Relaxed point defects in Sb2TeSe2 (R-3m)

Each is one defect in a periodic cell, named by the atoms that it adds and removes. Nearby atoms may have rearranged, and its site needn't be the most stable one. Unless it was free, the lattice is the bulk crystal's, which may come from another functional.

One interstitial Bi atom (BiSb20Se20Te10, charge -3), loosely relaxed in r2SCAN+rVV10:
51
Lattice="10.2912 -3.565 0 -4.1165 2.3767 -9.8618 0 14.2599 0" pbc="T T T"
Te 6.191 5.93 -9.813
Te -2.291 13.047 -9.844
Bi 3.87 8.302 -8.266
Sb -1.908 8.337 -8.112
Sb -0.078 11.902 -8.054
Sb 2.055 0.997 -7.916
Sb 6.109 1.038 -7.872
Sb 0.097 4.748 -7.854
Sb -2.039 15.525 -7.829
Sb 4.109 4.439 -7.732
Sb 4.144 11.443 -7.733
Se 6.186 3.286 -6.467
Sb 6.421 8.42 -6.492
Se 4.081 0.04 -6.4
Se -2.04 3.58 -6.356
Se -0.036 7.034 -6.386
Se -0.048 14.326 -6.39
Se 1.986 3.492 -6.312
Se -1.656 10.425 -6.269
Se 1.905 11.266 -6.215
Se 6.175 11.205 -6.055
Se 4.346 6.428 -5.994
Sb 2.096 8.58 -5.853
Se 6.458 5.32 -3.922
Se 8.372 9.538 -3.846
Se 8.273 2.236 -3.593
Se -0.033 2.338 -3.623
Se 4.126 2.398 -3.576
Sb 6.071 8.088 -3.563
Se 3.781 9.822 -3.615
Se 2.165 13.219 -3.577
Se 6.136 -1.099 -3.474
Se 2.015 5.906 -3.505
Se 0.099 9.412 -3.523
Sb 8.224 -2.332 -2.196
Sb 8.287 4.752 -2.163
Sb -0.033 11.894 -2.164
Sb 1.978 1.13 -2.096
Sb 4.126 4.625 -2.084
Sb 0.011 4.816 -2.052
Sb 6.167 1.273 -2.023
Sb 4.096 11.958 -1.899
Sb 2.094 8.306 -1.843
Te 7.762 7.463 -0.92
Te 8.23 -0.12 -0.116
Te 2.126 3.544 -0.101
Te 6.155 10.61 -0.065
Te -0.056 14.142 -0.138
Te 4.089 0.057 -0.003
Te 6.203 3.598 -0.047
Te 4.262 7.157 -0.001

One interstitial Bi atom (BiSb20Se20Te10, charge -1), relaxed in r2SCAN+rVV10:
51
Lattice="10.2912 -3.565 0 -4.1165 2.3767 -9.8618 0 14.2599 0" pbc="T T T"
Te 6.162 5.773 -9.855
Te -2.026 5.947 -9.824
Te -1.997 13.036 -9.83
Te -4.02 16.582 -9.801
Te 2.048 6.104 -9.636
Te 0.018 9.647 -9.619
Sb 6.275 8.222 -7.985
Sb 4.003 11.786 -8.038
Sb 1.962 1.184 -7.883
Sb -2.024 15.45 -7.874
Sb 6.155 1.181 -7.844
Sb 0.043 4.671 -7.827
Sb -1.987 8.327 -7.685
Sb 4.154 4.754 -7.634
Sb 2.054 8.283 -7.639
Sb 0.037 11.91 -7.574
Se 4.035 -0.126 -6.62
Se 6.127 10.442 -6.562
Se -2.069 3.542 -6.344
Se 2.028 3.49 -6.288
Se 6.178 3.519 -6.222
Se 4.121 7.041 -6.243
Se 0.017 7.155 -6.191
Se -2.063 10.706 -6.217
Se 2.081 10.836 -6.183
Se 0.004 14.373 -6.223
Bi 6.47 12.188 -4.206
Se 5.289 0.295 -4.015
Se 8.336 2.34 -3.595
Se 6.259 5.883 -3.556
Se 4.015 9.316 -3.557
Se 0.077 9.407 -3.575
Se 2.021 12.97 -3.575
Se 0.058 2.32 -3.51
Se 2.102 5.951 -3.505
Se 8.313 9.389 -3.501
Se 4.02 2.833 -3.29
Sb 4.148 11.705 -2.357
Sb 0.039 4.728 -2.053
Sb 8.342 4.71 -2.143
Sb 6.315 8.246 -2.07
Sb 2.068 1.257 -2.004
Sb 6.187 1.519 -1.98
Sb 2.032 8.274 -1.971
Sb 0.105 11.839 -1.987
Sb 8.293 -2.363 -1.914
Sb 4.123 5.007 -1.833
Te 8.236 7.015 -0.059
Te 4.13 -0.002 0
Te 8.204 0.004 -0.032
Te 6.137 10.665 -0.036

One interstitial Bi atom (BiSb20Se20Te10, charge +1), loosely relaxed in r2SCAN+rVV10:
51
Lattice="10.2912 -3.565 0 -4.1165 2.3767 -9.8618 0 14.2599 0" pbc="T T T"
Te 0.026 9.519 -9.859
Te 6.185 -1.176 -9.779
Te 0.01 2.365 -9.76
Te 4.093 2.378 -9.758
Te -2.02 5.881 -9.775
Te -4.031 9.356 -9.756
Te -2.065 13.007 -9.776
Te 2.015 5.922 -9.712
Te 2.082 13.146 -9.71
Te 4.067 9.833 -9.565
Sb 6.129 1.123 -7.792
Sb 3.989 4.758 -7.756
Sb -1.961 8.254 -7.838
Sb -2.036 15.413 -7.768
Sb -0.038 4.676 -7.651
Sb 2.096 8.386 -7.698
Sb 0.045 11.922 -7.736
Sb 2.058 1.208 -7.627
Sb 6.186 8.321 -7.643
Sb 4.155 11.951 -7.468
Se -2.111 3.44 -6.281
Se 6.239 3.539 -6.272
Se -0.03 7.085 -6.268
Se -2.083 10.719 -6.274
Se 2.001 3.616 -6.172
Se 3.986 7.18 -6.242
Se 6.197 10.619 -6.16
Se -0.01 14.247 -6.209
Se 4.054 0.165 -6.079
Se 2.064 10.768 -6.117
Sb 7.915 4.532 -4.189
Se 8.324 1.799 -3.666
Se 5.807 6.291 -3.607
Se 6.166 -1.245 -3.463
Se 0.08 2.271 -3.493
Se 4.165 2.343 -3.513
Se 2.054 5.897 -3.491
Se 8.299 9.546 -3.479
Se 2.116 13.046 -3.503
Se 0.008 9.582 -3.411
Se 4.131 9.56 -3.431
Sb 4.093 4.813 -2.08
Sb 8.294 -2.36 -2.009
Sb 2.13 1.146 -1.978
Sb 6.208 1.138 -2.049
Sb 0.054 4.634 -1.982
Sb 0.092 11.99 -2.024
Sb 2.142 8.318 -1.923
Sb 6.178 8.469 -1.939
Sb 4.151 11.891 -1.89
Bi 8.347 4.937 -1.358

One interstitial Bi atom (BiSb20Se20Te10, charge +3), relaxed in r2SCAN+rVV10:
51
Lattice="10.2912 -3.565 0 -4.1165 2.3767 -9.8618 0 14.2599 0" pbc="T T T"
Te -2.113 5.877 -9.851
Te -0.089 9.501 -9.789
Te 2.078 13.184 -9.772
Te -4.102 16.615 -9.85
Sb 6.289 8.221 -8.293
Sb 1.957 8.322 -7.853
Sb -1.983 15.513 -7.888
Sb 6.118 1.134 -7.756
Sb 4.043 4.633 -7.825
Sb -0.052 4.777 -7.806
Sb -2.142 8.131 -7.758
Sb 4.105 11.899 -7.783
Sb 0.113 11.941 -7.724
Sb 2.062 1.252 -7.609
Se 4.096 7.03 -6.459
Se 6.226 10.789 -6.452
Se -2.011 10.587 -6.441
Se 6.112 3.521 -6.28
Se -2.064 3.579 -6.312
Se -0.069 7.138 -6.295
Se 2.034 10.719 -6.279
Se 4.088 0.018 -6.229
Se 2.031 3.611 -6.222
Se 0.023 14.3 -6.246
Bi 6.178 8.311 -4.93
Se 6.237 -1.144 -3.584
Se 0.031 2.331 -3.646
Se 4.124 2.36 -3.554
Se 8.26 2.352 -3.636
Se 2.042 5.901 -3.617
Se 0.028 9.477 -3.587
Se 2.13 13.062 -3.573
Se 6.127 5.828 -3.42
Se 4.079 9.612 -3.419
Se 8.256 9.604 -3.408
Sb -0.004 4.693 -2.254
Sb 2.107 1.165 -2.062
Sb 6.227 1.244 -2.106
Sb 8.246 4.735 -2.081
Sb 1.945 8.261 -2.136
Sb 4.196 12.072 -2.109
Sb 8.307 -2.253 -2.045
Sb 4.042 4.689 -1.979
Sb 0.099 11.877 -2.015
Sb 6.062 8.429 -1.573
Te -0.014 7.019 -0.09
Te 2.151 10.702 -0.079
Te 8.235 -0.001 -0.004
Te 4.173 0.06 -0.015
Te 6.163 3.586 -0.016
Te 8.236 7.128 -0.004

One interstitial Bi atom (BiSb20Se20Te10, charge -2, atomic moments summing to 0.6 μB), loosely relaxed in r2SCAN+rVV10:
51
Lattice="10.2912 -3.565 0 -4.1165 2.3767 -9.8618 0 14.2599 0" pbc="T T T"
Te -0.033 2.426 -9.854
Te -2.298 13.044 -9.856
Te 2.104 5.975 -9.833
Te -4.089 9.439 -9.825
Te 0.112 9.497 -9.845
Bi 3.949 8.206 -8.279
Sb -1.879 8.309 -8.055
Sb 1.962 1.014 -7.967
Sb -0.136 11.846 -7.99
Sb 6.233 1.073 -7.935
Sb 0.123 4.741 -7.843
Sb 4.045 11.849 -7.811
Sb -2.073 15.519 -7.795
Sb 4.105 4.366 -7.693
Se 4.077 -0.071 -6.488
Sb 6.395 8.673 -6.536
Se 6.188 3.217 -6.407
Se 0.046 7.043 -6.416
Se -0.071 14.294 -6.394
Se 1.987 3.43 -6.291
Se -2.022 3.59 -6.349
Se -1.73 10.409 -6.282
Se 1.849 11.269 -6.21
Se 4.351 6.385 -6.048
Se 6.137 11.335 -6.046
Sb 2.221 8.592 -5.877
Se 6.404 5.289 -3.94
Se 8.375 9.519 -3.884
Se -0.007 2.308 -3.623
Se 4.113 2.368 -3.565
Sb 6.052 8.129 -3.635
Se 3.78 9.834 -3.626
Se 2.197 13.199 -3.572
Se 6.16 -1.068 -3.471
Se 8.32 2.271 -3.538
Se 2.066 5.887 -3.494
Se 0.056 9.373 -3.531
Sb 8.23 -2.369 -2.171
Sb 8.276 4.735 -2.174
Sb 2.013 1.175 -2.136
Sb 4.175 4.666 -2.136
Sb -0.125 11.839 -2.114
Sb 6.22 1.251 -1.989
Sb 0.062 4.795 -2.006
Sb 4.032 12.016 -1.961
Sb 2.075 8.293 -1.819
Te 7.701 7.46 -0.883
Te 8.244 -0.156 -0.13
Te 2.15 3.517 -0.075
Te -0.047 14.135 -0.121
Te 6.143 10.6 -0.01

One interstitial Bi atom (BiSb20Se20Te10, atomic moments summing to 0.6 μB), loosely relaxed in r2SCAN+rVV10:
51
Lattice="10.2912 -3.565 0 -4.1165 2.3767 -9.8618 0 14.2599 0" pbc="T T T"
Te 6.152 5.808 -9.825
Te -2.036 5.954 -9.82
Te -2.007 13.056 -9.816
Te -4.021 16.581 -9.833
Te 2.05 6.102 -9.638
Te 0.006 9.644 -9.637
Sb 3.96 11.81 -8.052
Sb 1.989 1.191 -7.893
Sb 6.27 8.216 -7.943
Sb 6.172 1.181 -7.819
Sb 0.054 4.673 -7.841
Sb -1.984 15.441 -7.834
Sb -1.992 8.313 -7.693
Sb 4.152 4.747 -7.638
Sb 2.044 8.286 -7.635
Sb 0.022 11.911 -7.586
Se 4.017 -0.101 -6.611
Se 6.105 10.534 -6.532
Se -2.076 3.55 -6.34
Se 2.03 3.485 -6.296
Se 6.175 3.51 -6.225
Se 4.113 7.043 -6.243
Se 0.008 7.17 -6.193
Se -2.096 10.729 -6.222
Se 2.053 10.855 -6.18
Se -0.029 14.39 -6.212
Bi 6.519 12.122 -4.177
Se 5.323 0.233 -3.997
Se 8.337 2.363 -3.596
Se 3.991 9.287 -3.595
Se 0.068 9.415 -3.594
Se 2.013 12.966 -3.622
Se 0.055 2.333 -3.501
Se 6.242 5.889 -3.548
Se 2.094 5.96 -3.483
Se 8.331 9.386 -3.495
Se 4.031 2.805 -3.315
Sb 4.126 11.677 -2.416
Sb 0.044 4.739 -2.052
Sb 8.341 4.721 -2.15
Sb 6.315 8.234 -2.056
Sb 2.105 1.251 -2.015
Sb 6.212 1.51 -1.978
Sb 2.04 8.269 -1.974
Sb 0.11 11.804 -2.008
Sb 8.389 -2.406 -1.864
Sb 4.138 4.973 -1.819
Te 8.227 7.03 -0.065
Te 4.125 0.01 -0.015
Te 8.209 0.001 -0.035
Te 6.119 10.684 -0.042

One interstitial Bi atom (BiSb20Se20Te10, charge +3), relaxed in HSE06:
51
Lattice="10.2912 -3.565 0 -4.1165 2.3767 -9.8618 0 14.2599 0" pbc="T T T"
Te 2.05 5.968 -9.859
Te -2.098 5.902 -9.825
Te -0.056 9.506 -9.793
Te 2.085 13.205 -9.796
Sb 6.294 8.152 -8.328
Sb -0.134 4.814 -7.911
Sb 1.963 8.314 -7.897
Sb -2.057 15.504 -7.922
Sb 6.119 1.148 -7.808
Sb 4.027 4.585 -7.787
Sb 4.127 11.87 -7.782
Sb 0.168 11.999 -7.765
Sb -2.122 8.171 -7.738
Sb 2.11 1.249 -7.557
Se 4.118 6.99 -6.497
Se -2.025 10.624 -6.501
Se -2.095 3.581 -6.408
Se -0.074 7.129 -6.353
Se 6.193 10.874 -6.401
Se 4.101 0.02 -6.261
Se 6.145 3.489 -6.331
Se 2.046 10.749 -6.332
Se 0.043 14.291 -6.299
Se 2.077 3.545 -6.233
Bi 6.177 8.313 -4.936
Se -0.01 2.389 -3.629
Se 8.251 2.35 -3.607
Se 2.019 5.907 -3.562
Se 6.208 -1.115 -3.533
Se 4.156 2.357 -3.454
Se 6.157 5.755 -3.471
Se 0.017 9.447 -3.535
Se 2.136 13.075 -3.511
Se 4.1 9.578 -3.356
Se 8.235 9.642 -3.375
Sb -0.055 4.687 -2.306
Sb 8.322 -2.214 -2.081
Sb 6.235 1.228 -2.059
Sb 8.218 4.767 -2.084
Sb 1.888 8.2 -2.097
Sb 4.177 12.041 -2.122
Sb 0.091 11.887 -1.969
Sb 2.193 1.127 -1.949
Sb 4.114 4.699 -1.945
Sb 6.039 8.498 -1.549
Te -0.022 6.998 -0.073
Te 2.12 10.697 -0.073
Te 4.162 0.041 -0.039
Te 8.236 -0.004 -0.003
Te 8.235 7.128 -0.006
Te 0.012 14.233 -0.006

One interstitial Bi atom (BiSb20Se20Te10, charge +1), relaxed in HSE06:
51
Lattice="10.2912 -3.565 0 -4.1165 2.3767 -9.8618 0 14.2599 0" pbc="T T T"
Te 6.165 -1.188 -9.831
Te -0.009 2.383 -9.794
Te -2.051 5.884 -9.819
Te 6.14 5.936 -9.829
Te 0.029 9.51 -9.834
Te -2.064 12.983 -9.751
Te 4.077 2.409 -9.739
Te 1.992 5.952 -9.672
Te 2.116 13.164 -9.696
Te 4.128 9.859 -9.421
Sb 5.951 1.138 -7.86
Sb -2.081 8.189 -7.887
Sb 3.914 4.854 -7.836
Sb -0.022 11.945 -7.822
Sb -1.951 15.469 -7.8
Sb 2.062 1.2 -7.673
Sb 2.254 8.527 -7.675
Sb -0.066 4.649 -7.628
Sb 6.237 8.276 -7.578
Sb 4.288 11.832 -7.362
Se -0.158 7.033 -6.358
Se -2.075 3.372 -6.329
Se 6.274 3.5 -6.321
Se -2.025 10.666 -6.291
Se -0.006 14.273 -6.285
Se 1.972 3.711 -6.24
Se 4.07 7.197 -6.226
Se 3.996 0.348 -6.119
Se 6.26 10.562 -6.114
Se 2.164 10.777 -6.108
Sb 8.129 4.142 -4.352
Se 8.273 1.625 -3.746
Se 4.168 2.363 -3.487
Se 8.346 9.588 -3.463
Se 2.101 13.06 -3.52
Se 6.118 -1.205 -3.384
Se 0.087 2.31 -3.412
Se 2.073 5.863 -3.411
Se 5.996 6.206 -3.365
Se 4.142 9.534 -3.361
Se 0.027 9.58 -3.378
Sb 0.081 12.056 -2.151
Sb 6.161 1.184 -2.119
Sb 8.356 -2.387 -2.002
Sb 2.083 1.095 -1.996
Sb 4.048 4.813 -2.044
Sb 2.066 8.393 -1.867
Sb 6.021 8.432 -1.864
Sb 0.126 4.66 -1.835
Sb 4.228 11.891 -1.762
Bi 8.122 5.037 -1.56

One interstitial Bi atom (BiSb20Se20Te10, atomic moments summing to 0.6 μB), relaxed in HSE06:
51
Lattice="10.2912 -3.565 0 -4.1165 2.3767 -9.8618 0 14.2599 0" pbc="T T T"
Te -4.017 2.352 -9.849
Te 6.126 5.808 -9.812
Te -1.958 13.051 -9.792
Te 1.986 13.052 -9.84
Te 2.001 6.103 -9.655
Te 0.026 9.632 -9.631
Sb 3.915 11.9 -8.03
Sb 1.927 1.168 -7.878
Sb 0.049 4.587 -7.904
Sb 6.42 8.264 -7.947
Sb 6.127 1.221 -7.786
Sb -2.008 15.44 -7.816
Sb 4.17 4.732 -7.655
Sb 2.088 8.202 -7.653
Sb -1.846 8.378 -7.72
Sb 0.108 11.892 -7.672
Se 3.952 0.043 -6.569
Se 6.188 10.486 -6.525
Se 1.913 3.489 -6.365
Se -2.18 3.555 -6.386
Se 6.11 3.503 -6.276
Se 4.063 6.946 -6.265
Se -2.026 10.685 -6.284
Se 2.098 10.891 -6.27
Se -0.045 14.403 -6.265
Se 0.02 7.219 -6.229
Bi 6.541 12.025 -4.121
Se 5.372 0.14 -3.937
Se 3.874 9.244 -3.641
Se 2.048 12.917 -3.576
Se 0.002 2.35 -3.452
Se 8.288 2.47 -3.532
Se 6.274 5.907 -3.472
Se 8.403 9.288 -3.488
Se 0.06 9.411 -3.495
Se 4.002 2.803 -3.354
Se 2.032 5.978 -3.435
Sb 4.081 11.567 -2.492
Sb 8.372 4.726 -2.064
Sb 6.492 8.163 -2.051
Sb 2.091 1.335 -1.964
Sb 6.23 1.539 -2.016
Sb 0.042 4.783 -1.972
Sb 2.045 8.269 -1.991
Sb 0.152 11.832 -1.989
Sb 4.116 4.938 -1.852
Sb 8.454 -2.329 -1.817
Te 8.134 0.007 -0.117
Te 4.069 0.016 -0.025
Te 2.025 3.599 -0.035
Te 8.234 7.089 -0.001

One interstitial Bi atom (BiSb20Se20Te10, charge -1), relaxed in HSE06:
51
Lattice="10.2912 -3.565 0 -4.1165 2.3767 -9.8618 0 14.2599 0" pbc="T T T"
Te 2.003 13.039 -9.856
Te -4.006 2.334 -9.801
Te -0.032 2.368 -9.84
Te 6.139 5.766 -9.848
Te -1.949 13.057 -9.814
Te 2.007 6.106 -9.641
Te 0.04 9.636 -9.611
Sb 6.389 8.298 -7.997
Sb 3.923 11.878 -8.036
Sb 1.896 1.157 -7.858
Sb 0.047 4.584 -7.882
Sb -2.052 15.49 -7.88
Sb 6.116 1.214 -7.829
Sb 2.077 8.197 -7.663
Sb -1.864 8.396 -7.694
Sb 4.155 4.729 -7.65
Sb 0.104 11.897 -7.603
Se 4.016 -0.037 -6.619
Se 6.175 10.413 -6.562
Se -2.138 3.549 -6.392
Se 1.943 3.499 -6.344
Se 6.137 3.516 -6.28
Se 4.074 6.939 -6.275
Se -1.988 10.69 -6.254
Se 2.113 10.884 -6.251
Se 0.036 14.374 -6.258
Se 0.021 7.192 -6.228
Bi 6.496 12.135 -4.174
Se 5.335 0.247 -4.007
Se 3.937 9.285 -3.581
Se 0.022 2.303 -3.452
Se 8.301 2.441 -3.536
Se 6.296 5.901 -3.497
Se 8.369 9.298 -3.489
Se 0.076 9.401 -3.49
Se 2.041 12.885 -3.548
Se 2.076 5.978 -3.439
Se 4.005 2.829 -3.326
Sb 4.099 11.615 -2.434
Sb 8.383 4.727 -2.073
Sb 6.466 8.177 -2.076
Sb 6.17 1.573 -2.04
Sb 2.055 8.262 -1.968
Sb 8.316 -2.354 -1.877
Sb 2.004 1.341 -1.95
Sb -0.006 4.784 -1.946
Sb 4.104 4.982 -1.858
Sb 0.16 11.835 -1.949
Te 8.153 -0.007 -0.12
Te 2.049 3.596 -0.022
Te 8.229 7.045 -0.007

One interstitial Bi atom (BiSb20Se20Te10, charge -2, atomic moments summing to 0.6 μB), relaxed in HSE06:
51
Lattice="10.2912 -3.565 0 -4.1165 2.3767 -9.8618 0 14.2599 0" pbc="T T T"
Te -0.055 2.449 -9.85
Te -4.026 9.428 -9.852
Te 2.166 5.967 -9.789
Te 0.121 9.527 -9.828
Bi 4.046 8.077 -8.207
Sb -1.779 8.333 -8.071
Sb 1.877 1.015 -8.03
Sb 0.255 4.809 -7.969
Sb -0.21 11.813 -7.998
Sb 6.244 1.021 -7.866
Sb 3.939 11.92 -7.944
Sb -2.11 15.55 -7.716
Sb 4.138 4.286 -7.564
Se 4.041 -0.118 -6.571
Se 0.19 7.096 -6.499
Sb 6.442 8.842 -6.52
Se -2.068 3.586 -6.379
Se -0.113 14.32 -6.424
Se 6.163 3.11 -6.323
Se 1.975 3.426 -6.331
Se -1.749 10.392 -6.336
Se 1.83 11.235 -6.274
Se 4.386 6.307 -6.029
Se 6.129 11.387 -6.044
Sb 2.278 8.635 -5.858
Se 6.42 5.272 -3.935
Se 8.357 9.424 -3.872
Sb 6.059 8.136 -3.688
Se -0.021 2.286 -3.589
Se 3.817 9.904 -3.616
Se 2.176 13.216 -3.574
Se 6.171 -1.025 -3.461
Se 8.363 2.265 -3.463
Se 4.05 2.381 -3.528
Se 2.097 5.837 -3.478
Se 0.048 9.314 -3.496
Sb 1.988 1.2 -2.171
Sb 8.289 4.727 -2.203
Sb 8.242 -2.323 -2.118
Sb 4.123 4.617 -2.145
Sb 0.138 4.838 -1.985
Sb -0.283 11.849 -2.045
Sb 3.979 12.066 -2.05
Sb 6.278 1.184 -1.947
Sb 2.032 8.375 -1.788
Te 7.622 7.421 -0.833
Te 8.254 -0.164 -0.167
Te 10.209 10.57 -0.151
Te 2.175 3.51 -0.067
Te 6.111 10.605 -0.005
Te 1.82 10.7 -0.019

One interstitial Bi atom (BiSb20Se20Te10, charge -3), relaxed in HSE06:
51
Lattice="10.2912 -3.565 0 -4.1165 2.3767 -9.8618 0 14.2599 0" pbc="T T T"
Te -4.082 9.485 -9.846
Te -2.281 13.05 -9.836
Bi 3.845 8.229 -8.226
Sb -1.862 8.402 -8.211
Sb -0.084 11.946 -8.133
Sb 2.059 0.985 -7.991
Sb 0.182 4.793 -7.958
Sb 6.046 0.994 -7.789
Sb -2.015 15.579 -7.815
Sb 4.145 4.4 -7.675
Sb 4.194 11.267 -7.67
Se 6.187 3.235 -6.464
Se 0.007 7.092 -6.472
Sb 6.457 8.324 -6.456
Se 4.017 0.033 -6.411
Se 1.988 3.536 -6.377
Se -2.095 3.583 -6.392
Se -0.056 14.36 -6.449
Se -1.616 10.471 -6.321
Se 1.927 11.208 -6.258
Se 4.433 6.371 -5.974
Se 6.203 11.13 -6.034
Sb 2.078 8.57 -5.858
Se 6.565 5.376 -3.953
Se 8.389 9.451 -3.831
Se -0.073 2.332 -3.589
Se 6.107 -1.106 -3.458
Se 8.262 2.286 -3.533
Se 4.131 2.416 -3.523
Se 1.995 5.915 -3.484
Sb 6.159 8.007 -3.547
Se 0.106 9.387 -3.51
Se 3.746 9.842 -3.549
Se 2.091 13.216 -3.547
Sb 8.205 -2.251 -2.176
Sb 8.329 4.848 -2.161
Sb 1.896 1.09 -2.066
Sb 0.011 4.887 -2.062
Sb -0.087 11.952 -2.115
Sb 6.178 1.267 -2.015
Sb 4.047 4.55 -2.029
Sb 2.076 8.379 -1.868
Sb 4.074 11.935 -1.918
Te 7.747 7.462 -0.849
Te 10.206 10.594 -0.177
Te 8.226 -0.11 -0.141
Te 2.115 3.57 -0.102
Te 6.152 10.65 -0.069
Te 4.063 0.076 -0.001
Te 6.201 3.574 -0.046
Te 4.263 7.201 -0.007
